Relaxed point defects in BaY2O4 (Pnma)

Each is one defect in a periodic cell, named by the atoms that it adds and removes. Nearby atoms may have rearranged, and its site needn't be the most stable one. Unless it was free, the lattice is the bulk crystal's, which may come from another functional.

Y in place of one O atom (Ba12O47Y25, charge -1), loosely relaxed in r2SCAN:
84
Lattice="0 -10.3655 0 -10.4118 0 0 0 0 -12.1266" pbc="T T T"
O -9.214 -7.76 -11.917
O -9.205 -4.322 -11.907
O -9.22 -0.86 -11.914
O -5.931 -7.773 -11.211
O -5.922 -4.31 -11.239
O -5.916 -0.861 -11.199
Y -0.836 -7.745 -10.869
Y -0.832 -0.873 -10.86
Y -4.425 -9.498 -10.795
Y -4.415 -6.031 -10.806
Y -0.775 -4.31 -10.797
Y -4.404 -2.597 -10.79
Ba -7.835 -9.497 -10.269
Ba -7.826 -6.038 -10.328
Ba -7.825 -2.582 -10.328
O -3.027 -7.761 -10.215
O -2.984 -4.315 -10.232
O -3.02 -0.862 -10.207
O -0.276 -9.488 -9.616
O -0.154 -6.061 -9.503
O -0.163 -2.56 -9.498
O -5.381 -5.972 -8.77
O -5.341 -9.478 -8.697
O -5.312 -2.623 -8.706
O -8.215 -4.311 -8.016
O -8.175 -0.812 -8.016
Ba -2.792 -9.489 -7.875
O -8.252 -7.925 -7.926
Ba -2.627 -5.999 -7.912
Ba -2.597 -2.594 -7.88
Y -10.064 -9.391 -7.571
Y -5.92 -7.664 -7.457
Y -9.605 -6.019 -7.388
Y -5.999 -4.31 -7.37
Y -9.59 -2.547 -7.38
Y -5.885 -0.953 -7.4
O -0.859 -7.669 -7.002
O -0.691 -4.312 -6.997
O -0.793 -0.879 -6.988
O -3.996 -7.75 -6.291
O -3.944 -4.327 -6.268
O -3.972 -0.875 -6.266
Y -7.829 -9.781 -6.161
O -6.379 -6.02 -5.897
O -6.351 -2.715 -5.859
O -9.854 -9.364 -5.221
O -9.718 -6.033 -5.179
O -9.707 -2.638 -5.171
Y -4.388 -6.052 -4.754
Y -4.443 -9.531 -4.697
Y -0.811 -7.719 -4.708
Y -0.775 -4.293 -4.74
Y -4.373 -2.608 -4.74
Y -0.717 -0.832 -4.721
Ba -7.765 -4.384 -4.243
O -2.196 -9.494 -4.129
Ba -7.711 -7.736 -4.111
O -2.208 -6.003 -4.096
O -2.164 -2.568 -4.133
Ba -7.661 -1.122 -4.032
O -4.99 -7.772 -3.405
O -4.998 -4.331 -3.423
O -4.91 -0.897 -3.354
O -10.253 -7.762 -2.618
O -10.223 -4.314 -2.633
O -10.224 -0.852 -2.629
O -7.379 -6.048 -1.889
Ba -2.561 -0.862 -1.862
O -7.37 -9.511 -1.831
Ba -2.583 -7.78 -1.84
Ba -2.56 -4.318 -1.825
O -7.368 -2.628 -1.788
Y -9.59 -9.495 -1.321
Y -5.966 -7.786 -1.319
Y -9.598 -6.04 -1.331
Y -5.95 -4.325 -1.344
Y -9.593 -2.593 -1.324
Y -5.943 -0.865 -1.306
O -4.458 -9.499 -0.886
O -4.456 -6.056 -0.897
O -4.442 -2.599 -0.885
O -1.214 -9.493 -0.25
O -1.201 -6.023 -0.223
O -1.19 -2.602 -0.216

Y in place of one O atom (Ba12O47Y25, charge -3), loosely relaxed in r2SCAN:
84
Lattice="0 -10.3655 0 -10.4118 0 0 0 0 -12.1266" pbc="T T T"
O -1.434 -9.5 -12.12
O -9.26 -4.319 -11.908
O -9.338 -7.665 -11.765
O -9.34 -0.975 -11.763
O -5.916 -7.751 -11.261
O -5.915 -0.892 -11.262
O -5.953 -4.319 -11.25
Y -4.384 -9.501 -10.881
Y -4.437 -6.052 -10.857
Y -4.435 -2.587 -10.856
Y -0.834 -4.319 -10.82
Y -0.888 -7.735 -10.697
Y -0.887 -0.903 -10.697
Ba -7.761 -9.504 -10.394
Ba -7.849 -6.041 -10.332
Ba -7.848 -2.6 -10.333
O -3.032 -4.32 -10.205
O -3.065 -7.755 -10.136
O -3.065 -0.884 -10.139
O -0.225 -9.502 -9.436
O -0.231 -6.014 -9.437
O -0.234 -2.625 -9.436
O -5.357 -9.503 -8.825
O -5.355 -6.05 -8.806
O -5.353 -2.588 -8.806
O -8.187 -7.745 -7.996
O -8.217 -4.317 -8.047
O -8.188 -0.892 -7.995
Ba -2.616 -6.038 -7.901
Ba -2.616 -2.597 -7.904
Ba -2.604 -9.501 -7.822
Y -5.922 -7.775 -7.501
Y -5.954 -4.319 -7.501
Y -5.924 -0.864 -7.498
Y -9.563 -9.501 -7.406
Y -9.633 -6.036 -7.389
Y -9.633 -2.599 -7.388
O -0.684 -7.78 -6.953
O -0.721 -4.318 -6.973
O -0.685 -0.856 -6.952
O -3.959 -7.749 -6.315
O -3.886 -4.315 -6.332
O -3.957 -0.888 -6.316
O -6.255 -9.503 -6.081
O -6.26 -5.923 -6.044
O -6.26 -2.714 -6.044
O -9.726 -5.984 -5.164
O -9.724 -2.65 -5.164
Y -4.365 -6.028 -4.792
Y -4.363 -2.61 -4.791
Y -4.455 -9.5 -4.716
Y -0.8 -7.722 -4.724
Ba -7.531 -7.572 -4.656
Y -0.785 -4.315 -4.719
Y -0.8 -0.908 -4.725
Ba -7.522 -1.073 -4.644
Ba -7.748 -4.319 -4.262
O -2.246 -9.501 -4.184
O -2.212 -5.994 -4.079
O -2.213 -2.647 -4.069
O -5.049 -4.318 -3.483
Y -8.909 -9.501 -3.425
O -4.902 -7.707 -3.43
O -4.9 -0.928 -3.431
O -10.265 -4.319 -2.604
O -10.408 -7.864 -2.478
O -10.407 -0.775 -2.48
O -7.448 -5.985 -1.886
O -7.448 -2.649 -1.882
Ba -2.639 -7.776 -1.849
Ba -2.602 -4.317 -1.826
Ba -2.637 -0.86 -1.85
Y -6.113 -7.825 -1.445
Y -5.987 -4.32 -1.365
Y -6.106 -0.816 -1.437
Y -9.644 -6.078 -1.327
Y -9.644 -2.562 -1.328
O -7.549 -9.511 -1.015
O -4.529 -9.506 -0.978
Y -9.78 -9.502 -0.899
O -4.506 -6.035 -0.947
O -4.504 -2.605 -0.946
O -1.276 -6.042 -0.165
O -1.275 -2.6 -0.164

Y in place of one O atom (Ba12O47Y25, charge +2, atomic moments summing to 0.7 μB), loosely relaxed in r2SCAN:
84
Lattice="0 -10.3655 0 -10.4118 0 0 0 0 -12.1266" pbc="T T T"
O -9.208 -7.764 -11.907
O -9.182 -4.32 -11.907
O -9.207 -0.876 -11.908
O -5.911 -7.775 -11.171
O -5.907 -4.32 -11.238
O -5.913 -0.863 -11.173
Y -0.842 -7.743 -10.877
Y -0.843 -0.898 -10.88
Y -4.424 -9.503 -10.785
Y -4.375 -6.025 -10.81
Y -0.762 -4.319 -10.788
Y -4.379 -2.613 -10.809
Ba -7.818 -6.036 -10.363
Ba -7.821 -2.606 -10.362
Ba -7.844 -9.503 -10.312
O -3.031 -7.777 -10.158
O -2.961 -4.318 -10.216
O -3.031 -0.863 -10.16
O -0.239 -9.504 -9.669
O -0.135 -6.083 -9.486
O -0.133 -2.556 -9.487
O -5.31 -5.951 -8.731
O -5.32 -2.684 -8.731
O -5.435 -9.504 -8.604
O -8.199 -4.319 -7.983
Ba -2.831 -9.503 -7.873
Ba -2.562 -6.009 -7.892
Ba -2.568 -2.632 -7.893
O -8.195 -7.925 -7.844
O -8.206 -0.701 -7.831
Y -10.171 -9.512 -7.654
Y -5.822 -7.587 -7.496
Y -5.828 -1.049 -7.489
Y -9.59 -6.036 -7.388
Y -9.594 -2.608 -7.386
Y -5.99 -4.318 -7.346
O -0.807 -7.745 -6.973
O -0.649 -4.32 -6.974
O -0.815 -0.903 -6.972
Y -7.862 -9.49 -6.323
O -3.992 -7.767 -6.29
O -3.964 -4.319 -6.255
O -3.996 -0.872 -6.289
O -6.375 -6.054 -5.892
O -6.375 -2.589 -5.889
O -9.67 -9.508 -5.219
O -9.669 -6.058 -5.176
O -9.669 -2.583 -5.174
Y -4.359 -9.502 -4.664
Y -0.742 -7.748 -4.699
Y -4.356 -6.038 -4.732
Y -0.744 -4.321 -4.715
Y -4.357 -2.602 -4.73
Y -0.743 -0.895 -4.696
Ba -7.763 -4.318 -4.258
O -2.151 -9.503 -4.141
O -2.153 -6.053 -4.141
O -2.154 -2.59 -4.138
Ba -7.709 -7.609 -3.981
Ba -7.709 -1.021 -3.989
O -4.961 -7.768 -3.399
O -5.014 -4.32 -3.441
O -4.961 -0.87 -3.399
O -10.177 -7.774 -2.642
O -10.19 -4.321 -2.645
O -10.179 -0.866 -2.64
O -7.363 -6.051 -1.858
O -7.363 -2.589 -1.864
O -7.353 -9.502 -1.834
Ba -2.555 -7.774 -1.839
Ba -2.548 -4.32 -1.81
Ba -2.557 -0.865 -1.838
Y -9.585 -9.503 -1.298
Y -5.925 -7.783 -1.279
Y -9.595 -6.037 -1.31
Y -5.945 -4.32 -1.345
Y -9.595 -2.602 -1.313
Y -5.929 -0.857 -1.28
O -4.444 -9.503 -0.859
O -4.442 -6.053 -0.897
O -4.444 -2.587 -0.896
O -1.213 -9.502 -0.258
O -1.194 -6.026 -0.215
O -1.194 -2.615 -0.217

Y in place of one O atom (Ba12O47Y25, charge +4, atomic moments summing to 0.4 μB), relaxed in r2SCAN:
84
Lattice="0 -10.3655 0 -10.4118 0 0 0 0 -12.1266" pbc="T T T"
O -9.09 -4.332 -11.877
O -9.008 -7.714 -11.787
O -8.999 -0.938 -11.744
O -5.797 -7.847 -11.27
O -5.797 -0.801 -11.276
O -5.843 -4.327 -11.191
Y -0.692 -7.74 -10.783
Y -4.364 -6.047 -10.76
Y -0.722 -4.328 -10.799
Y -4.37 -2.602 -10.765
Y -0.692 -0.911 -10.764
Y -4.382 -9.508 -10.684
O -2.91 -7.803 -10.284
Ba -7.716 -6.039 -10.255
O -2.913 -0.848 -10.283
O -2.943 -4.324 -10.21
Ba -7.711 -2.623 -10.243
Ba -7.632 -9.507 -10.032
O -0.028 -9.499 -9.553
O -0.098 -6.049 -9.507
O -0.096 -2.609 -9.507
O -5.312 -6.08 -8.658
O -5.314 -2.564 -8.658
O -5.291 -9.508 -8.633
Ba -2.621 -9.489 -7.95
O -8.148 -4.318 -7.954
Ba -2.608 -2.647 -7.951
O -8.143 -7.808 -7.872
Ba -2.601 -6.003 -7.929
O -8.138 -0.833 -7.869
Y -9.625 -9.5 -7.433
Y -9.566 -6.016 -7.449
Y -5.932 -4.323 -7.351
Y -9.573 -2.618 -7.449
Y -5.919 -7.755 -7.286
Y -5.918 -0.889 -7.285
O -0.73 -0.865 -7.193
O -0.715 -7.768 -7.138
O -0.672 -4.318 -6.955
O -3.808 -7.772 -6.167
O -3.946 -4.32 -6.234
O -3.762 -0.873 -6.155
O -6.323 -9.509 -5.788
O -6.343 -6.058 -5.805
O -6.337 -2.585 -5.807
O -9.751 -6.116 -5.21
O -9.795 -2.48 -5.216
Y -0.995 -7.588 -5.06
Y -1.085 -1.019 -5.131
O -9.989 -9.526 -5.043
Y -4.35 -6.024 -4.691
Y -0.69 -4.301 -4.69
Y -4.353 -2.623 -4.684
Y -4.395 -9.502 -4.648
Ba -7.805 -7.765 -4.295
Ba -7.824 -0.885 -4.307
Ba -7.717 -4.321 -4.237
O -2.145 -5.997 -4.064
O -2.196 -9.506 -4.036
O -2.149 -2.623 -4.046
O -4.975 -4.325 -3.386
O -4.903 -7.771 -3.322
O -4.901 -0.872 -3.322
Y -0.437 -9.526 -2.865
O -9.895 -7.749 -2.587
O -10.094 -4.315 -2.628
O -9.767 -0.843 -2.484
O -7.159 -9.501 -1.893
O -7.314 -6.025 -1.946
O -7.307 -2.637 -1.937
Ba -2.466 -4.324 -1.797
Ba -2.623 -7.615 -1.687
Ba -2.632 -1.034 -1.674
Y -5.983 -7.658 -1.364
Y -5.987 -0.993 -1.373
Y -9.49 -6.005 -1.27
Y -5.896 -4.329 -1.313
Y -9.478 -2.656 -1.252
O -4.416 -6.031 -0.865
O -4.42 -2.62 -0.867
Y -9.024 -9.533 -0.792
O -0.929 -9.508 -0.541
O -1.09 -6.058 -0.209
O -1.085 -2.586 -0.204

One O vacancy (Ba24O95Y48, charge +2), loosely relaxed in r2SCAN:
167
Lattice="-10.4118 -10.3655 0 10.4118 -10.3655 0 0 -10.3655 12.1266" pbc="T T T"
O 1.199 -18.135 0.191
O 1.204 -14.672 0.192
O -9.213 -11.235 0.192
O 1.212 -11.231 0.177
O 1.212 -7.772 0.177
O 1.205 -4.331 0.192
O -5.932 -14.691 0.898
O 4.48 -14.677 0.898
O -5.925 -11.234 0.884
O 4.484 -11.224 0.914
O -5.925 -7.769 0.884
O 4.484 -7.779 0.914
Y -0.825 -18.12 1.277
Y -4.43 -16.413 1.345
Y -0.802 -14.684 1.324
Y -4.438 -12.963 1.342
Y 5.981 -12.956 1.346
Y -0.794 -11.23 1.319
Y 9.587 -11.249 1.277
Y -4.417 -9.502 1.345
Y -0.794 -7.774 1.319
Y -4.438 -6.04 1.342
Y -0.802 -4.32 1.324
Y 5.995 -9.502 1.359
Ba -7.785 -9.502 1.687
Ba 2.567 -16.41 1.805
Ba -7.845 -12.959 1.805
Ba 2.579 -12.954 1.806
Ba 2.587 -9.502 1.82
Ba 2.579 -6.049 1.806
O -3.01 -18.139 1.95
O -3.011 -14.686 1.937
O 7.401 -14.683 1.937
O -3.01 -11.232 1.907
O -3.01 -7.772 1.907
O 7.402 -11.231 1.95
O -0.188 -19.868 2.592
O -0.176 -12.958 2.623
O -0.169 -9.502 2.618
O -0.177 -6.046 2.624
O -0.214 -16.439 2.667
O -0.214 -2.565 2.667
O -5.369 -16.41 3.44
O 5.016 -16.414 3.427
O -5.394 -12.955 3.428
O 5.042 -12.959 3.44
O -5.396 -9.502 3.423
O 5.055 -9.502 3.449
O 2.195 -21.611 4.064
O 2.195 -18.124 4.064
O -8.227 -14.68 4.141
O 2.184 -14.69 4.141
O 2.207 -11.226 4.137
O 2.207 -7.777 4.137
Ba -2.623 -16.405 4.234
Ba 7.781 -16.422 4.246
Ba 7.789 -12.965 4.234
Ba -2.631 -12.948 4.246
Ba -2.607 -19.868 4.298
Ba -2.635 -9.502 4.251
Y 0.811 -19.867 4.456
Y 0.799 -23.334 4.743
Y -5.992 -18.141 4.745
Y 4.387 -18.137 4.719
Y 0.799 -16.401 4.743
Y -6.01 -14.684 4.735
Y 4.402 -14.685 4.735
Y 0.776 -12.946 4.704
Y -6.024 -11.232 4.719
Y 4.42 -11.228 4.744
Y 0.774 -9.502 4.705
Y 0.776 -6.058 4.704
O -0.729 -11.225 5.148
O -0.729 -7.779 5.148
O -0.721 -14.69 5.162
O 9.69 -14.679 5.162
O -0.547 -21.443 5.324
O -0.547 -18.292 5.324
O 6.377 -18.158 5.842
O -4 -14.682 5.841
O 6.411 -14.688 5.841
O -4.035 -11.211 5.842
O -3.935 -21.608 5.867
O -3.935 -18.127 5.867
O 3.872 -19.867 6.292
O -6.401 -16.42 6.275
O 3.979 -16.417 6.274
O -6.433 -12.952 6.273
O 4.011 -12.949 6.275
O 4.05 -9.501 6.284
O 0.705 -23.345 6.984
O -9.682 -16.433 6.951
O 0.705 -16.389 6.983
O 0.73 -12.935 6.951
O 0.733 -9.502 6.951
Y -0.758 -25.129 7.403
Y -4.374 -19.867 7.397
Y 5.992 -19.867 7.372
Y -4.422 -16.396 7.387
Y 6.014 -16.414 7.368
Y -0.758 -14.606 7.403
Y -4.398 -12.955 7.368
Y 5.99 -12.974 7.387
Y -0.771 -11.208 7.392
Y -0.771 -7.796 7.392
Y -0.898 -21.757 7.477
Y -0.898 -17.977 7.477
Ba 2.678 -21.656 7.918
Ba -7.778 -18.152 7.864
Ba 2.678 -18.078 7.918
Ba -7.783 -14.714 7.87
Ba 2.628 -14.655 7.87
Ba 2.634 -11.216 7.863
O -2.204 -23.386 8.014
O -2.108 -19.867 7.973
O 8.221 -16.44 7.975
O -2.203 -16.349 8.014
O -2.191 -12.929 7.975
O -2.21 -9.502 7.973
O -4.989 -21.593 8.7
O 5.358 -21.599 8.679
O -4.989 -18.142 8.7
O 5.358 -18.135 8.679
O -5.028 -14.672 8.687
O 5.384 -14.697 8.687
O 0.257 -21.543 9.38
O 0.256 -18.191 9.381
O 0.185 -28.505 9.476
O 0.187 -25.054 9.484
O 0.187 -14.681 9.484
O 0.185 -11.229 9.476
O 3.023 -23.309 10.172
O -7.389 -19.868 10.207
O 3.032 -19.867 10.173
O -7.386 -16.408 10.179
O 3.024 -16.425 10.172
O 3.025 -12.961 10.179
Ba -2.574 -25.06 10.312
Ba 7.833 -21.593 10.284
Ba 7.833 -18.142 10.284
Ba -2.574 -14.675 10.313
Ba -2.596 -21.59 10.375
Ba -2.596 -18.145 10.374
Y 0.815 -26.781 10.791
Y 4.437 -25.042 10.778
Y 0.816 -23.332 10.793
Y -5.979 -21.603 10.77
Y 4.448 -21.588 10.803
Y -9.615 -19.867 10.781
Y 0.836 -19.867 10.809
Y -5.98 -18.132 10.77
Y 4.448 -18.146 10.803
Y 0.816 -16.403 10.793
Y 4.437 -14.692 10.778
Y 0.815 -12.953 10.791
O -4.475 -23.33 11.223
O 5.936 -23.313 11.226
O -4.47 -19.868 11.229
O 5.941 -19.867 11.227
O -4.475 -16.405 11.222
O 5.936 -16.421 11.226
O -1.201 -26.776 11.914
O -1.193 -23.319 11.897
O -1.189 -19.867 11.899
O 9.198 -19.868 11.9
O -1.193 -16.416 11.897
O -1.201 -12.959 11.914

Y in place of one Ba atom (Ba23O96Y49, charge +1), relaxed in r2SCAN:
168
Lattice="-10.4118 -10.3655 0 10.4118 -10.3655 0 0 -10.3655 12.1266" pbc="T T T"
O 1.202 -14.686 0.205
O 1.185 -11.23 0.216
O 1.185 -7.773 0.216
O 1.201 -4.318 0.205
O 1.319 -18.295 0.266
O -9.093 -11.073 0.266
O -5.932 -14.696 0.911
O 4.48 -14.672 0.911
O 4.487 -11.226 0.909
O 4.486 -7.777 0.909
O -6.214 -11.029 0.957
O -6.214 -7.973 0.957
Y -0.777 -18.144 1.32
Y -0.799 -14.681 1.32
Y -0.838 -11.227 1.314
Y 9.635 -11.224 1.32
Y -0.839 -7.777 1.314
Y -0.799 -4.323 1.32
Y -4.438 -16.427 1.35
Y -4.428 -12.995 1.375
Y 5.974 -12.941 1.351
Y -4.54 -9.502 1.382
Y 5.988 -9.501 1.354
Y -4.429 -6.008 1.375
Y -8.001 -9.502 1.48
Ba 2.578 -16.414 1.846
Ba -7.834 -12.954 1.845
Ba 2.565 -12.956 1.813
Ba 2.561 -9.502 1.811
Ba 2.565 -6.047 1.813
O -2.978 -18.156 1.944
O -3.028 -14.678 1.909
O 7.384 -14.691 1.909
O -3.077 -11.237 1.902
O 7.434 -11.212 1.945
O -3.077 -7.766 1.901
O 0.189 -19.867 2.474
O -0.178 -16.414 2.619
O -0.205 -12.954 2.63
O -0.218 -9.502 2.631
O -0.205 -6.049 2.63
O -0.178 -2.589 2.618
O -5.384 -16.414 3.434
O 5.012 -16.41 3.418
O -5.4 -12.958 3.418
O 5.028 -12.955 3.434
O 5.028 -9.501 3.435
O -5.329 -9.501 3.488
O 2.207 -21.597 4.055
O 2.207 -18.137 4.056
O -8.229 -14.686 4.139
O 2.183 -14.682 4.139
O 2.18 -11.226 4.138
O 2.18 -7.776 4.137
Ba -2.644 -9.502 4.245
Ba -2.645 -19.867 4.3
Ba -2.632 -16.414 4.254
Ba 7.78 -16.414 4.269
Ba -2.632 -12.955 4.269
Ba 7.78 -12.955 4.254
Y 0.773 -23.317 4.71
Y 0.852 -19.867 4.674
Y -6.016 -18.141 4.741
Y 4.391 -18.147 4.723
Y 0.773 -16.417 4.71
Y -6.015 -14.688 4.748
Y 4.397 -14.681 4.748
Y 0.766 -12.958 4.714
Y -6.021 -11.221 4.722
Y 4.396 -11.228 4.74
Y 0.754 -9.502 4.715
Y 0.766 -6.045 4.714
O -0.71 -21.569 5.117
O -0.71 -18.165 5.117
O -0.73 -14.696 5.158
O 9.682 -14.673 5.158
O -0.735 -11.234 5.165
O -0.735 -7.769 5.165
O -4 -21.589 5.858
O -4 -18.145 5.858
O 6.411 -18.133 5.861
O -4.003 -14.686 5.857
O 6.409 -14.682 5.857
O -4.001 -11.235 5.86
O 3.98 -19.867 6.264
O -6.408 -16.41 6.275
O 3.995 -16.411 6.271
O -6.416 -12.957 6.271
O 4.005 -12.958 6.274
O 4.002 -9.502 6.274
O 0.748 -19.867 6.944
O 0.727 -23.315 6.951
O -9.689 -16.406 6.956
O 0.726 -16.419 6.951
O 0.723 -12.963 6.956
O 0.718 -9.501 6.969
Y -0.771 -25.043 7.403
Y -0.76 -21.584 7.391
Y -4.411 -19.867 7.402
Y 6.008 -19.867 7.378
Y -0.76 -18.15 7.391
Y -4.396 -16.418 7.389
Y 6.007 -16.411 7.388
Y -0.771 -14.691 7.403
Y -4.405 -12.958 7.388
Y 6.016 -12.951 7.389
Y -0.781 -11.235 7.4
Y -0.781 -7.768 7.4
Ba 2.636 -21.592 7.88
Ba -7.78 -18.134 7.852
Ba 2.636 -18.141 7.881
Ba -7.778 -14.678 7.87
Ba 2.634 -14.69 7.87
Ba 2.632 -11.235 7.852
O -2.181 -23.316 7.992
O -2.184 -19.867 7.973
O -2.181 -16.418 7.993
O 8.223 -16.403 7.995
O -2.188 -12.966 7.995
O -2.188 -9.502 8.006
O -5.035 -21.594 8.711
O 5.391 -21.594 8.702
O -5.036 -18.14 8.711
O 5.39 -18.14 8.701
O -5.007 -14.696 8.717
O 5.405 -14.672 8.717
O 0.183 -28.476 9.496
O 0.193 -25.059 9.498
O 0.187 -21.592 9.482
O 0.187 -18.142 9.482
O 0.194 -14.675 9.498
O 0.183 -11.259 9.496
O 3.023 -23.326 10.209
O -7.426 -19.867 10.155
O 3.022 -19.867 10.214
O -7.399 -16.413 10.204
O 3.023 -16.408 10.209
O 3.013 -12.955 10.203
Ba -2.578 -25.045 10.318
Ba -2.597 -21.59 10.318
Ba 7.833 -21.597 10.314
Ba -2.597 -18.145 10.318
Ba 7.833 -18.138 10.314
Ba -2.578 -14.69 10.318
Y -9.646 -19.867 10.713
Y 0.826 -26.752 10.795
Y 4.43 -25.053 10.794
Y 0.805 -23.309 10.804
Y -6.022 -21.575 10.794
Y 4.437 -21.592 10.788
Y 0.799 -19.867 10.803
Y -6.022 -18.16 10.795
Y 4.437 -18.142 10.787
Y 0.804 -16.426 10.804
Y 4.43 -14.681 10.793
Y 0.825 -12.982 10.795
O 5.945 -23.328 11.235
O -4.519 -19.867 11.248
O 5.94 -19.867 11.235
O 5.944 -16.407 11.235
O -4.534 -23.266 11.286
O -4.534 -16.469 11.286
O -1.151 -26.819 11.927
O -1.215 -23.33 11.905
O -1.212 -19.868 11.903
O 9.219 -19.867 11.908
O -1.215 -16.404 11.905
O -1.151 -12.915 11.927

One interstitial Ca atom (Ba12CaO48Y24, charge +2), loosely relaxed in r2SCAN:
85
Lattice="0 -10.3655 0 -10.4118 0 0 0 0 -12.1266" pbc="T T T"
O -9.163 -7.942 -11.947
O -9.165 -4.339 -11.898
O -9.168 -0.761 -11.941
O -6.073 -7.916 -11.299
O -6.046 -0.798 -11.302
O -5.948 -4.34 -11.213
Y -4.473 -9.519 -10.813
Y -0.795 -7.809 -10.803
Y -4.439 -6.053 -10.755
Y -0.778 -4.34 -10.788
Y -4.446 -2.612 -10.755
Y -0.792 -0.871 -10.797
O -3.044 -7.798 -10.255
Ba -7.836 -6.087 -10.334
Ba -7.837 -2.58 -10.316
O -3.042 -0.881 -10.252
O -3.035 -4.341 -10.222
Ba -7.923 -9.501 -9.527
O -0.145 -6.101 -9.495
O -0.153 -2.579 -9.49
O -0.234 -9.519 -9.421
O -5.409 -9.52 -8.655
O -5.42 -6.098 -8.712
O -5.417 -2.582 -8.708
O -8.229 -4.335 -7.973
Ba -2.685 -9.523 -7.936
Ba -2.612 -6.064 -7.881
Ba -2.615 -2.616 -7.886
O -8.243 -7.808 -7.717
O -8.242 -0.864 -7.736
Y -9.645 -6.045 -7.376
Y -6.015 -4.339 -7.396
Y -9.645 -2.624 -7.373
Y -5.946 -7.762 -7.277
Y -5.953 -0.913 -7.282
Y -9.833 -9.524 -7.192
O -0.737 -4.336 -6.952
O -0.784 -7.787 -6.915
O -0.785 -0.893 -6.913
O -3.943 -7.785 -6.255
O -3.981 -4.339 -6.303
O -3.944 -0.891 -6.26
O -6.341 -9.52 -5.799
O -6.365 -6.039 -5.838
O -6.367 -2.637 -5.841
O -9.704 -6.065 -5.145
O -9.703 -2.608 -5.143
O -9.763 -9.521 -5.029
Y -4.354 -2.653 -4.751
Y -4.34 -9.522 -4.727
Y -0.856 -7.749 -4.687
Y -4.355 -6.022 -4.743
Y -0.747 -4.338 -4.695
Y -0.852 -0.926 -4.684
Ba -7.81 -7.782 -4.309
Ba -7.757 -4.334 -4.251
Ba -7.803 -0.892 -4.302
O -2.188 -6.026 -4.08
O -2.187 -2.649 -4.081
O -2.176 -9.521 -4.014
O -4.941 -7.764 -3.467
O -4.938 -0.915 -3.475
O -4.996 -4.337 -3.396
O -10.311 -7.704 -2.631
O -10.187 -4.337 -2.599
O -10.305 -0.965 -2.628
O -7.438 -9.518 -2.136
O -7.367 -6.07 -1.947
O -7.361 -2.607 -1.947
Ba -2.575 -7.76 -1.773
Ba -2.543 -4.34 -1.783
Ba -2.562 -0.916 -1.773
Y -9.87 -9.51 -1.539
Y -5.847 -7.682 -1.507
Y -5.821 -1.018 -1.516
Y -9.578 -6.049 -1.313
Y -5.99 -4.346 -1.327
Y -9.574 -2.618 -1.309
O -4.532 -9.526 -0.946
O -4.483 -6.061 -0.874
O -4.47 -2.63 -0.879
O -1.241 -9.521 -0.247
O -1.143 -6.072 -0.178
O -1.143 -2.605 -0.179
Ca -7.51 -9.563 -0.023
